Relaxed structures: P63/mmc MoSe2(0001) on P42/mnm SnO2(101)

6 cells of MoSe2(0001) on 2 of SnO2(101), with [1-100] along [10-1]; the film is strained by +0.0% and −4.3% in the plane and +1.4% along its normal. The learned potential PET-MAD placed the film on the substrate, for up to three pairs of terminations. DFT then relaxed up to 6 Å on each side of the interface, with the rest of the substrate held and the rest of the film rigid, and the same atoms of each slab alone.

The strained slab of P63/mmc MoSe2(0001) alone (24 Mo and 48 Se atoms), relaxed in r2SCAN+rVV10:
72
Lattice="0 5.7317 0 -9.5039 0 0 0 0 38.4" pbc="T T F"
Se -6.748 2.693 7.522
Se -3.58 2.692 7.522
Se -0.413 2.693 7.522
Se -8.332 5.558 7.522
Se -5.165 5.558 7.521
Se -1.997 5.558 7.522
Mo -8.332 1.722 9.201
Mo -5.165 1.722 9.201
Mo -1.996 1.722 9.201
Mo -6.748 4.588 9.201
Mo -3.58 4.588 9.201
Mo -0.412 4.588 9.201
Se -6.748 2.693 10.879
Se -3.58 2.693 10.879
Se -0.412 2.693 10.879
Se -8.332 5.559 10.879
Se -5.164 5.559 10.879
Se -1.996 5.559 10.879
Se -6.748 0.86 14.152
Se -3.58 0.86 14.152
Se -0.412 0.86 14.152
Se -8.332 3.726 14.152
Se -5.164 3.726 14.152
Se -1.996 3.726 14.152
Mo -8.332 1.831 15.834
Mo -5.164 1.831 15.834
Mo -1.996 1.831 15.834
Mo -6.748 4.697 15.834
Mo -3.58 4.697 15.834
Mo -0.412 4.697 15.834
Se -6.748 0.859 17.517
Se -3.58 0.859 17.517
Se -0.412 0.859 17.517
Se -8.332 3.725 17.517
Se -5.164 3.725 17.517
Se -1.996 3.725 17.517
Se -8.332 1.819 20.808
Se -5.164 1.819 20.808
Se -1.996 1.819 20.808
Se -6.747 4.685 20.808
Se -3.58 4.685 20.808
Se -0.412 4.685 20.808
Mo -6.748 0.848 22.491
Mo -3.58 0.848 22.491
Mo -0.412 0.848 22.491
Mo -8.332 3.714 22.491
Mo -5.164 3.714 22.491
Mo -1.996 3.714 22.491
Se -8.331 1.819 24.173
Se -5.163 1.819 24.173
Se -1.995 1.819 24.173
Se -6.747 4.685 24.173
Se -3.579 4.685 24.173
Se -0.411 4.685 24.173
Se -6.742 0.86 27.48
Se -3.574 0.86 27.48
Se -0.406 0.86 27.48
Se -8.326 3.726 27.48
Se -5.158 3.726 27.48
Se -1.99 3.726 27.48
Mo -8.326 1.832 29.152
Mo -5.158 1.832 29.152
Mo -1.99 1.832 29.152
Mo -6.742 4.698 29.152
Mo -3.574 4.698 29.152
Mo -0.406 4.698 29.152
Se -6.74 0.862 30.831
Se -3.572 0.862 30.831
Se -0.404 0.862 30.831
Se -8.324 3.727 30.831
Se -5.156 3.727 30.831
Se -1.988 3.727 30.831
